Relaxed structures from a DFT study of interstitial H near the interface of amorphous Al2O3 on amorphous InGaZn4O7

They can include metastable forms and reference structures, such as a clean host or a free molecule. Learned potentials proposed many of the starting structures, and made any amorphous part.

A periodic cell (Al52Ga11HIn11O155Zn44, net moment 1 μB), relaxed in r2SCAN:
274
Lattice="11 0 0 0 11 0 0 0 25.5228" pbc="T T T"
Al 3.607 1.348 0.038
Zn 3.532 4.368 0.056
Zn 0.542 1.323 0.224
O 5.48 3.853 0.167
O 8.561 7.755 0.179
Al 10.67 4.559 0.346
Zn 2.224 6.975 0.41
Zn 5.08 8.633 0.405
Ga 6.63 0.496 0.517
Zn 10.507 7.889 0.469
O 7 9.728 0.588
In 7.562 5.81 0.687
O 3.196 8.845 0.795
Zn 8.607 2.296 1.435
O 2.982 5.586 1.44
O 6.002 7.196 1.434
O 3.93 1.867 1.695
O 10.409 1.538 1.833
O 6.858 1.36 2.122
O 7.735 3.969 2.061
O 10.844 4.448 2.133
O 0.874 7.585 2.083
In 7.742 8.443 2.138
In 5.679 3.18 2.281
Zn 4.459 6.498 2.386
O 8.674 6.574 2.547
Zn 1.344 5.668 2.59
Zn 2.362 8.886 2.648
Zn 10.718 10.883 2.808
O 9.545 9.34 2.974
O 1.674 10.67 3.031
Ga 3.05 0.943 3.058
Zn 0.325 2.758 3.175
O 4.872 4.86 3.331
Zn 10.501 7.668 3.533
In 8.934 4.8 3.636
O 3.805 7.897 3.616
O 6.963 9.575 3.677
Zn 6.338 0.592 3.841
O 2.152 2.416 3.813
O 4.418 10.957 3.793
O 5.445 2.47 4.419
Zn 5.24 8.982 4.442
O 1.942 5.456 4.452
Ga 8.669 10.008 4.627
O 10.188 3.348 4.712
In 3.42 3.837 4.682
O 10.306 0.155 4.802
Zn 5.747 5.77 4.824
O 0.962 8.389 4.823
O 9.943 6.326 5.023
Zn 2.623 7.276 5.071
Zn 1.078 10.343 5.197
O 7.562 5.008 5.274
O 7.685 0.441 5.358
O 6.38 7.4 5.563
Zn 4.371 0.626 5.653
In 0.363 4.827 5.759
Zn 9.447 1.595 5.885
Ga 8.156 6.865 5.909
O 8.938 8.663 5.865
O 2.514 0.299 6.137
O 4.667 4.675 6.088
In 6.468 3.259 6.172
O 5.039 9.793 6.219
In 10.808 8.007 6.582
O 1.87 3.591 6.661
O 3.321 7.722 6.808
Zn 1.522 1.675 6.924
Zn 6.665 10.789 6.91
O 5.456 1.471 7.083
O 8.221 2.474 7.142
Zn 5.406 8.148 7.221
Zn 2.958 9.637 7.322
O 0.595 6.21 7.416
O 0.876 9.548 7.424
O 10.747 1.497 7.583
O 8.704 6.84 7.743
Zn 4.69 5.133 7.953
O 6.246 4.034 8.229
Zn 2.374 6.82 8.183
O 6.785 9.586 8.419
Zn 9.721 2.884 8.496
Ga 1.978 3.829 8.519
O 5.598 6.764 8.545
Zn 4.238 1.208 8.566
Zn 0.116 10.855 8.61
Zn 6.984 2.315 8.74
Zn 7.298 5.634 8.8
Zn 10.242 5.745 8.872
O 3.875 10.323 8.93
O 2.608 2.158 8.983
O 3.123 5.134 9.109
In 8.377 8.465 9.159
O 8.8 4.481 9.299
O 0.395 4.045 9.396
O 9.55 10.134 9.65
O 2.369 7.751 9.817
O 5.707 1.387 9.942
Zn 5.694 10.21 10.031
O 8.576 2.049 10.081
O 10.381 7.157 10.217
O 1.157 10.985 10.286
Zn 5.554 7.305 10.391
O 7.537 7.057 10.463
Ga 8.528 0.337 10.719
In 2.85 9.631 10.671
In 2.152 1.709 11.022
Ga 8.433 3.729 11.004
Ga 1.04 7.295 10.95
Zn 3.512 5.152 11.072
O 4.757 8.848 11.241
Zn 0.369 4.398 11.35
O 7.188 10.294 11.299
Ga 5.452 2.439 11.401
O 6.644 3.866 11.397
Zn 10.765 9.975 11.368
O 3.782 3.261 11.655
O 3.489 0.329 11.841
O 9.58 4.933 11.848
Zn 8.985 6.912 11.794
O 1.694 5.787 11.948
O 4.922 6.148 11.933
O 1.183 8.802 12.002
O 0.654 2.648 12.117
O 9.646 0.347 12.188
Zn 6.44 5.311 12.743
O 9.413 8.605 12.698
Ga 10.17 1.869 13.048
Zn 4.781 7.878 12.959
Zn 7.801 9.637 13.014
O 5.681 1.57 13.125
O 8.541 2.796 13.103
Al 4.108 0.584 13.45
O 7.973 6.151 13.649
Al 1.991 6.137 13.736
Zn 0.07 8.625 13.67
Zn 4.158 3.457 13.757
Zn 9.314 4.78 13.824
O 3.059 7.546 13.84
O 6.356 8.321 14.121
O 3.179 1.819 14.19
Ga 7.048 2.423 14.151
Zn 1.477 2.749 14.227
O 6.07 4.077 14.31
O 0.169 1.245 14.386
O 2.663 4.621 14.371
O 0.457 6.818 14.362
O 4.21 10.025 14.379
O 10.829 3.937 14.464
O 7.216 10.648 14.613
O 1.272 9.686 14.827
Al 2.85 8.903 14.935
Al 7.574 7.288 14.969
Al 5.792 9.769 15.253
Al 0.368 0.03 15.556
O 7.793 1.919 15.802
O 9.07 7.909 15.807
Al 8.111 0.215 15.989
Al 5.824 4.762 16.042
Al 10.736 6.846 15.979
O 9.704 10.484 15.952
O 4.269 5.716 16.072
O 4.608 3.247 16.217
Al 10.933 4.086 16.206
Al 3.074 4.287 16.221
O 1.617 3.172 16.283
O 9.638 5.488 16.311
O 6.813 6.376 16.272
O 5.342 0.175 16.565
O 1.038 5.639 16.627
O 3.092 8.282 16.567
O 6.302 8.892 16.716
O 7.249 4.136 16.999
Al 9.696 9.074 17.002
O 0.882 0.508 17.091
O 0.249 8.226 17.073
Al 4.86 1.781 17.158
O 9.966 3.039 17.22
Al 8.001 2.603 17.512
Al 8.335 5.414 17.486
Al 3.581 6.493 17.525
Al 1.609 1.964 17.564
H 1.184 5.705 17.587
O 7.746 10.942 17.723
Al 1.851 8.621 17.819
Al 6.399 7.503 17.851
O 3.29 1.504 17.96
O 3.068 4.741 17.987
Al 6.075 10.257 17.996
O 6.205 2.283 18.253
O 5.038 6.573 18.52
O 7.742 6.647 18.616
O 2.369 7.165 18.63
O 9.472 9.438 18.71
O 2.219 9.995 18.828
O 8.856 1.891 18.987
O 1.124 2.938 18.958
O 9.096 4.586 19.03
Al 10.215 3.127 19.06
O 5.981 8.837 19.109
Al 8.947 0.145 19.245
O 5.086 0.127 19.348
Al 3.326 0.3 19.258
Al 2.525 4.157 19.564
Al 5.766 3.076 19.74
O 1.108 5.305 20.05
O 3.968 3.086 20.127
O 6.457 4.677 20.073
Al 9.993 8.484 20.08
Al 8.184 5.622 20.157
Al 5.197 5.905 20.152
O 0.72 8.404 20.15
O 10.672 0.26 20.273
Al 2.002 6.965 20.358
Al 1.167 10.136 20.433
O 9.373 6.955 20.484
Al 5.036 8.627 20.597
O 7.762 10.838 20.559
O 3.555 5.559 20.65
O 2.447 0.386 20.792
Al 6.105 0.331 20.89
O 10.484 3.064 20.914
O 3.304 8.311 20.983
O 5.935 2.059 21.174
O 5.856 7.15 21.224
Al 0.523 4.393 21.42
O 9.493 9.173 21.643
Al 10.722 1.463 21.652
O 5.298 9.967 21.678
Al 4.297 2.605 21.864
O 2.142 3.782 22.01
O 8.34 5.545 22.03
O 1.812 6.634 22.15
Al 9.018 7.288 22.206
Al 8.411 10.491 22.234
O 0.944 10.045 22.37
O 9.225 1.144 22.524
Al 3.261 5.32 22.527
Al 2.337 0.305 22.588
O 3.96 1.125 22.765
O 4.699 4.074 22.816
Al 2.963 8.057 22.769
O 1.059 1.619 22.896
O 6.835 0.309 22.999
O 10.751 4.819 22.965
O 7.626 7.926 23.032
Al 5.965 7.209 23.121
O 4.197 6.81 23.169
O 10.428 7.49 23.285
O 7.526 3.372 23.402
Al 8.922 4.58 23.353
Al 10.614 9.3 23.402
Al 5.061 10.542 23.405
O 3.25 9.828 23.492
Al 7.887 1.657 23.562
Al 0.804 6.348 23.681
Al 1.624 3.251 23.757
O 8.965 9.95 23.898
Al 6.017 4.205 24.022
O 2.251 5.068 24.085
O 5.74 8.855 24.112
O 6.523 5.864 24.23
O 1.932 7.847 24.246
Al 7.702 8.889 24.572
O 3.012 2.724 24.727
Al 2.112 9.56 25.025
O 5.036 0.405 25.087
O 0.379 3.142 25.091
O 9.058 4.721 25.13
O 0.291 9.523 25.107
O 8.005 1.469 25.284
O 0.327 6.13 25.437
O 2.161 0.321 25.474

A periodic cell (Al52Ga11HIn11O155Zn44, charge -1), relaxed in r2SCAN:
274
Lattice="11 0 0 0 11 0 0 0 25.5228" pbc="T T T"
Zn 3.555 4.382 0.046
Al 3.608 1.338 0.052
Zn 0.547 1.32 0.215
O 5.504 3.872 0.173
O 8.558 7.748 0.172
Al 10.671 4.572 0.345
Zn 2.251 6.944 0.355
Zn 5.079 8.623 0.368
Ga 6.642 0.493 0.509
Zn 10.514 7.894 0.453
O 7.004 9.724 0.573
In 7.559 5.812 0.662
O 3.196 8.823 0.784
Zn 8.615 2.291 1.441
O 2.985 5.593 1.445
O 6 7.193 1.429
O 3.946 1.855 1.712
O 10.423 1.546 1.849
O 6.866 1.353 2.123
O 7.758 3.974 2.069
O 10.846 4.466 2.138
O 0.856 7.594 2.105
In 7.744 8.45 2.118
In 5.695 3.186 2.28
Zn 4.455 6.513 2.393
Zn 1.345 5.698 2.587
O 8.675 6.59 2.564
Zn 2.356 8.887 2.627
Zn 10.735 10.886 2.824
O 9.538 9.363 2.958
O 1.678 10.668 3.034
Ga 3.046 0.942 3.068
Zn 0.332 2.775 3.173
O 4.862 4.87 3.333
In 8.941 4.815 3.647
Zn 10.479 7.685 3.556
O 3.789 7.904 3.629
O 6.947 9.581 3.652
O 2.161 2.43 3.811
O 4.403 10.98 3.839
Zn 6.308 0.621 3.863
O 5.506 2.51 4.387
O 1.949 5.458 4.453
Zn 5.266 8.943 4.454
Ga 8.64 10.014 4.604
O 10.204 3.36 4.712
In 3.423 3.837 4.687
O 10.281 0.161 4.808
Zn 5.739 5.736 4.846
O 0.911 8.364 4.875
O 9.954 6.287 5.04
Zn 2.598 7.302 5.087
O 7.565 5.006 5.287
Zn 0.992 10.304 5.292
O 7.67 0.435 5.367
O 6.351 7.375 5.572
Zn 4.307 0.513 5.719
In 0.381 4.816 5.763
O 8.924 8.624 5.777
Zn 9.451 1.568 5.941
Ga 8.125 6.856 5.928
O 4.654 4.645 6.11
O 2.452 0.243 6.187
In 6.468 3.224 6.194
O 5.089 9.755 6.214
In 10.733 7.936 6.638
O 1.85 3.58 6.668
O 3.272 7.733 6.837
Zn 6.664 10.793 6.936
O 5.412 1.456 7.042
Zn 1.555 1.648 7.057
O 8.231 2.475 7.159
Zn 5.383 8.16 7.266
O 0.591 6.159 7.434
O 0.76 9.533 7.43
Zn 2.83 9.596 7.42
O 10.736 1.488 7.613
O 8.77 6.904 7.74
Zn 4.703 5.109 7.994
O 6.277 4.038 8.216
Zn 2.369 6.787 8.226
O 6.788 9.587 8.438
Ga 1.995 3.841 8.537
O 5.617 6.749 8.535
Zn 4.265 1.189 8.593
Zn 9.75 2.874 8.581
Zn 0.074 10.846 8.676
Zn 7.047 2.366 8.814
O 2.587 2.124 8.902
Zn 7.324 5.619 8.884
O 3.859 10.305 8.915
Zn 10.264 5.727 8.962
O 3.134 5.136 9.131
In 8.388 8.504 9.232
O 0.416 4.028 9.424
O 8.819 4.474 9.377
O 9.548 10.155 9.712
O 2.296 7.78 9.813
O 5.737 1.383 9.926
O 8.595 2.05 10.099
Zn 5.717 10.219 10.079
O 10.4 7.169 10.247
O 1.172 10.984 10.296
O 7.537 7.051 10.445
Zn 5.537 7.264 10.395
In 2.846 9.616 10.691
Ga 8.578 0.372 10.836
In 2.164 1.713 11.011
Ga 1.05 7.3 11.05
Ga 8.465 3.69 11.155
Zn 3.457 5.117 11.242
O 4.764 8.832 11.213
O 6.632 3.906 11.328
O 7.223 10.295 11.332
Ga 5.446 2.473 11.376
Zn 0.409 4.441 11.416
O 3.746 3.197 11.493
Zn 10.808 10.024 11.522
O 3.546 0.323 11.765
Zn 8.973 6.92 11.799
O 9.618 4.958 11.92
O 4.944 6.135 11.933
O 1.711 5.813 12.022
O 0.713 2.686 12.121
O 1.202 8.816 12.075
O 9.744 0.442 12.236
O 9.439 8.638 12.663
Zn 6.48 5.304 12.753
O 8.481 2.672 12.916
Zn 4.746 7.855 12.957
O 5.685 1.598 13.093
Zn 7.789 9.582 13.052
Ga 10.214 2.02 13.171
Al 4.147 0.546 13.381
O 7.972 6.258 13.592
O 3.041 7.576 13.845
Zn 0.007 8.489 13.778
Zn 4.32 3.289 13.982
Zn 9.655 5.296 13.962
Al 2.057 6.115 14.041
Ga 7.126 2.396 14.12
O 6.294 8.335 14.09
O 3.209 1.711 14.182
Zn 1.569 2.73 14.173
O 2.774 4.472 14.188
O 0.311 1.175 14.311
O 6.195 4.052 14.298
O 0.289 6.617 14.339
O 4.208 10.021 14.32
O 10.626 3.703 14.433
O 7.209 10.627 14.61
Al 2.857 8.937 14.938
O 1.224 9.59 14.862
Al 7.516 7.331 14.951
Al 5.757 9.775 15.239
Al 0.406 0.013 15.535
O 7.811 1.865 15.771
O 8.795 8.126 15.801
Al 8.14 0.15 15.984
Al 5.899 4.733 16.019
O 4.424 5.692 16
O 2.038 6.097 15.966
O 9.769 10.505 16.008
O 4.604 3.227 16.117
Al 3.035 4.42 16.118
O 1.59 3.225 16.199
Al 10.816 3.916 16.193
O 9.671 5.552 16.152
O 6.882 6.338 16.256
Al 0.301 6.46 16.253
O 5.326 0.185 16.526
O 3.172 8.46 16.593
O 6.153 8.866 16.701
Al 9.736 8.98 16.939
O 0.992 0.527 17.028
O 7.305 4.106 16.974
Al 4.852 1.789 17.1
O 0.276 8.083 17.078
O 9.871 2.901 17.202
H 0.481 5.077 17.309
Al 3.488 6.502 17.349
Al 8.352 5.462 17.37
Al 1.652 2.01 17.488
Al 7.99 2.554 17.504
O 7.709 10.931 17.716
Al 6.373 7.486 17.814
Al 1.883 8.639 17.807
O 3.306 1.541 17.945
O 3.117 4.713 17.911
Al 6.032 10.227 17.953
O 6.172 2.29 18.224
O 4.976 6.599 18.445
O 7.725 6.624 18.578
O 2.391 7.182 18.603
O 9.518 9.435 18.661
O 2.171 10.017 18.84
O 1.109 2.923 18.901
O 8.818 1.879 19.035
Al 10.203 3.115 19.035
O 9.13 4.595 18.967
O 6.026 8.835 19.113
Al 8.927 0.119 19.21
Al 3.289 0.325 19.229
O 5.045 0.095 19.308
Al 2.496 4.17 19.438
Al 5.721 3.089 19.709
O 6.435 4.682 20.035
Al 10.003 8.484 20.047
O 3.924 3.106 20.104
O 1.142 5.276 20.068
Al 8.189 5.612 20.084
Al 5.179 5.93 20.065
O 0.726 8.387 20.177
O 10.67 0.241 20.279
Al 2.028 6.946 20.322
O 9.348 6.968 20.445
Al 1.166 10.127 20.43
O 3.565 5.581 20.644
Al 5.045 8.637 20.573
O 7.75 10.828 20.552
Al 6.081 0.33 20.806
O 2.442 0.401 20.792
O 10.511 3.046 20.901
O 3.313 8.331 20.978
O 5.88 2.045 21.138
O 5.844 7.145 21.197
Al 0.57 4.349 21.417
Al 10.722 1.447 21.642
O 9.494 9.168 21.629
O 5.304 9.987 21.663
Al 4.235 2.621 21.84
O 8.367 5.523 21.994
O 2.181 3.747 22.06
O 1.828 6.628 22.141
Al 9.016 7.276 22.166
Al 8.401 10.49 22.216
O 0.952 10.04 22.377
O 9.226 1.137 22.522
Al 3.277 5.326 22.506
Al 2.335 0.308 22.582
Al 2.966 8.061 22.746
O 3.942 1.144 22.784
O 4.703 4.067 22.82
O 1.045 1.609 22.921
O 6.841 0.308 23.036
O 10.784 4.79 22.965
O 7.631 7.904 23.015
Al 5.967 7.202 23.081
O 4.201 6.818 23.174
Al 8.942 4.573 23.327
O 10.423 7.472 23.265
O 7.541 3.367 23.404
Al 10.608 9.287 23.372
Al 5.071 10.568 23.385
O 3.257 9.835 23.495
Al 7.898 1.65 23.566
Al 0.809 6.345 23.655
Al 1.627 3.252 23.776
O 8.964 9.936 23.884
Al 6.027 4.2 24.003
O 2.27 5.083 24.099
O 5.754 8.856 24.092
O 6.524 5.862 24.215
O 1.928 7.855 24.226
Al 7.697 8.88 24.546
O 2.999 2.726 24.775
Al 2.111 9.556 25.01
O 5.039 0.406 25.095
O 0.379 3.145 25.114
O 9.066 4.732 25.116
O 0.286 9.52 25.094
O 8.026 1.471 25.293
O 0.335 6.139 25.431
O 2.164 0.307 25.51

A periodic cell (Al52Ga11HIn11O155Zn44, charge -1), relaxed in r2SCAN:
274
Lattice="11 0 0 0 11 0 0 0 25.5228" pbc="T T T"
Al 3.627 1.328 0.036
Zn 3.538 4.353 0.054
Zn 0.567 1.311 0.208
O 5.492 3.845 0.188
O 8.587 7.747 0.194
Al 10.693 4.554 0.347
Zn 2.259 6.949 0.383
Zn 5.099 8.63 0.402
Ga 6.659 0.49 0.525
Zn 10.536 7.88 0.479
O 7.034 9.724 0.584
In 7.59 5.815 0.696
O 3.211 8.819 0.792
Zn 8.627 2.296 1.442
O 2.993 5.577 1.443
O 6.017 7.195 1.446
O 3.939 1.857 1.696
O 10.436 1.546 1.835
O 6.877 1.359 2.13
O 7.765 3.972 2.077
O 10.859 4.453 2.138
O 0.873 7.588 2.116
In 7.762 8.45 2.135
In 5.699 3.184 2.282
Zn 4.46 6.51 2.389
Zn 1.351 5.686 2.589
O 8.679 6.584 2.572
Zn 2.366 8.897 2.633
Zn 10.748 10.886 2.811
O 9.556 9.364 2.953
O 1.687 10.677 3.002
Ga 3.052 0.948 3.063
Zn 0.338 2.764 3.175
O 4.868 4.871 3.326
Zn 10.495 7.694 3.572
O 3.801 7.91 3.619
O 6.96 9.604 3.643
In 8.947 4.809 3.656
O 2.167 2.433 3.808
O 4.405 10.985 3.835
Zn 6.309 0.631 3.872
O 5.505 2.518 4.381
O 1.96 5.467 4.449
Zn 5.282 8.948 4.441
Ga 8.651 10.037 4.595
O 10.21 3.359 4.715
In 3.428 3.84 4.682
O 10.287 0.182 4.791
Zn 5.747 5.741 4.833
O 0.916 8.379 4.883
O 9.963 6.287 5.032
Zn 2.602 7.316 5.074
O 7.57 5.011 5.288
Zn 0.975 10.317 5.313
O 7.688 0.462 5.357
O 6.358 7.384 5.543
Zn 4.306 0.504 5.723
O 8.933 8.631 5.745
In 0.389 4.826 5.755
Zn 9.459 1.597 5.931
Ga 8.127 6.869 5.916
O 4.658 4.658 6.095
O 2.448 0.257 6.181
In 6.469 3.231 6.19
O 5.141 9.777 6.192
In 10.725 7.947 6.644
O 1.86 3.6 6.66
O 3.281 7.778 6.811
Zn 6.692 10.825 6.937
O 5.412 1.472 7.029
Zn 1.572 1.67 7.063
O 8.226 2.479 7.162
Zn 5.398 8.194 7.249
O 0.6 6.171 7.422
O 0.729 9.569 7.42
Zn 2.797 9.615 7.431
O 10.742 1.529 7.598
O 8.779 6.93 7.721
Zn 4.709 5.132 7.968
O 6.277 4.064 8.204
Zn 2.382 6.813 8.184
O 6.824 9.611 8.432
Ga 1.988 3.877 8.526
O 5.622 6.773 8.496
Zn 4.265 1.234 8.584
Zn 9.743 2.892 8.581
Zn 0.058 10.892 8.669
Zn 7.048 2.402 8.82
O 2.594 2.173 8.904
Zn 7.324 5.646 8.869
Zn 10.249 5.739 8.935
O 3.853 10.351 8.879
O 3.135 5.179 9.098
In 8.424 8.528 9.257
O 0.415 4.062 9.421
O 8.811 4.492 9.362
O 2.263 7.858 9.735
O 9.543 10.216 9.724
O 5.726 1.439 9.92
Zn 5.723 10.266 10.039
O 8.588 2.086 10.114
O 10.348 7.218 10.182
O 1.176 0.062 10.274
O 7.529 7.066 10.429
Zn 5.545 7.295 10.352
In 2.842 9.671 10.664
Ga 8.549 0.409 10.856
In 2.168 1.781 11.022
Ga 1.005 7.366 10.952
O 4.764 8.874 11.125
Ga 8.447 3.725 11.156
Zn 3.477 5.191 11.162
O 6.619 3.955 11.323
O 7.191 10.336 11.33
Ga 5.434 2.522 11.379
Zn 0.393 4.468 11.414
O 3.74 3.28 11.499
Zn 10.818 10.15 11.504
O 3.564 0.38 11.714
Zn 8.936 6.935 11.814
O 9.601 4.998 11.903
O 1.704 5.875 11.926
O 4.951 6.182 11.898
O 1.149 8.865 11.989
O 0.688 2.718 12.136
O 9.711 0.501 12.259
O 9.346 8.668 12.624
Zn 6.455 5.34 12.76
Zn 4.791 7.956 12.879
O 8.443 2.753 12.952
O 5.706 1.63 13.065
Zn 7.713 9.618 13.067
Ga 10.168 2.073 13.221
Al 4.169 0.607 13.337
O 7.947 6.247 13.645
O 3.059 7.673 13.634
Zn 10.928 8.551 13.676
Al 2.006 6.252 13.836
Zn 4.206 3.458 13.976
Zn 9.616 5.273 13.96
O 3.216 1.823 14.052
Ga 7.067 2.455 14.137
O 6.274 8.37 14.076
Zn 1.532 2.717 14.165
O 0.195 6.62 14.15
O 4.186 10.079 14.241
O 6.085 4.111 14.32
O 2.633 4.623 14.295
O 0.254 1.195 14.35
O 10.61 3.716 14.441
O 7.13 10.657 14.622
O 1.142 9.624 14.721
Al 2.779 8.948 14.85
Al 7.442 7.342 14.98
Al 5.663 9.801 15.262
H 1.946 7.131 15.471
Al 0.346 10.984 15.53
O 7.813 1.893 15.773
O 8.756 8.061 15.858
Al 8.072 0.156 15.99
Al 0.363 6.677 16.023
O 9.694 10.486 15.976
Al 5.782 4.781 16.068
O 1.629 2.946 16.201
O 4.563 3.257 16.157
Al 10.979 4 16.169
Al 2.84 4.339 16.244
O 4.144 5.693 16.164
O 6.62 6.399 16.206
O 9.841 5.624 16.307
O 5.327 0.213 16.548
O 1.235 5.254 16.534
O 3.205 8.896 16.516
O 6.154 8.881 16.704
Al 9.712 8.98 16.945
O 7.339 4.196 16.952
O 0.305 8.18 17.049
O 0.917 0.369 17.084
Al 4.835 1.806 17.126
O 9.931 3.07 17.21
Al 1.623 1.841 17.549
Al 8.019 2.618 17.456
Al 8.543 5.387 17.479
Al 1.969 8.723 17.706
O 7.695 10.908 17.732
Al 3.606 6.195 17.757
Al 6.395 7.452 17.788
O 3.307 1.475 17.992
Al 6.023 10.21 17.957
O 3.163 4.516 18.104
O 6.193 2.334 18.21
O 7.774 6.592 18.538
O 5.104 6.484 18.592
O 2.452 7.224 18.553
O 9.52 9.427 18.675
O 8.866 1.86 18.949
O 1.111 2.829 18.948
O 2.213 9.98 18.913
Al 10.235 3.089 19.048
O 9.176 4.583 19.059
O 6.011 8.792 19.106
Al 8.929 0.105 19.182
O 5.101 0.093 19.343
Al 3.341 0.279 19.286
Al 2.503 4.02 19.635
Al 5.78 3.041 19.741
O 1.148 5.274 20.047
O 6.504 4.624 20.122
Al 8.199 5.615 20.124
Al 10.015 8.485 20.058
O 3.99 3.001 20.207
Al 5.254 5.853 20.224
O 0.735 8.362 20.212
O 10.703 0.233 20.302
Al 2.007 6.961 20.304
O 9.34 6.977 20.464
Al 1.191 10.11 20.455
Al 5.077 8.588 20.587
O 7.804 10.812 20.563
O 3.604 5.514 20.677
Al 6.138 0.276 20.835
O 2.482 0.374 20.838
O 10.498 3.05 20.92
O 3.347 8.272 20.978
O 6.002 2.002 21.172
O 5.902 7.125 21.259
Al 0.508 4.405 21.417
Al 10.749 1.449 21.648
O 9.524 9.156 21.653
O 5.345 9.936 21.678
Al 4.395 2.539 21.902
O 2.119 3.779 22.004
O 8.373 5.536 22.025
O 1.837 6.611 22.137
Al 9.034 7.285 22.192
Al 8.451 10.487 22.234
O 0.982 10.019 22.408
O 9.254 1.139 22.539
Al 3.27 5.294 22.512
Al 2.367 0.284 22.613
O 4.008 1.089 22.817
O 4.724 4.031 22.845
Al 2.989 8.025 22.751
O 1.08 1.598 22.917
O 6.875 0.275 23.048
O 10.762 4.81 22.982
Al 5.991 7.194 23.137
O 7.657 7.902 23.058
O 4.221 6.779 23.186
O 10.444 7.467 23.286
O 7.545 3.36 23.424
Al 8.934 4.58 23.356
Al 10.639 9.274 23.398
Al 5.102 10.521 23.405
O 3.291 9.794 23.497
Al 7.915 1.642 23.572
Al 1.635 3.234 23.745
Al 0.824 6.336 23.668
O 9.005 9.937 23.907
Al 6.038 4.19 24.043
O 2.271 5.049 24.085
O 5.769 8.834 24.123
O 1.953 7.826 24.233
O 6.548 5.847 24.253
Al 7.736 8.884 24.572
O 3.018 2.707 24.736
Al 2.136 9.535 25.008
O 5.059 0.376 25.114
O 0.397 3.134 25.099
O 9.077 4.718 25.142
O 0.317 9.496 25.117
O 8.037 1.467 25.299
O 0.357 6.124 25.444
O 2.183 0.299 25.459
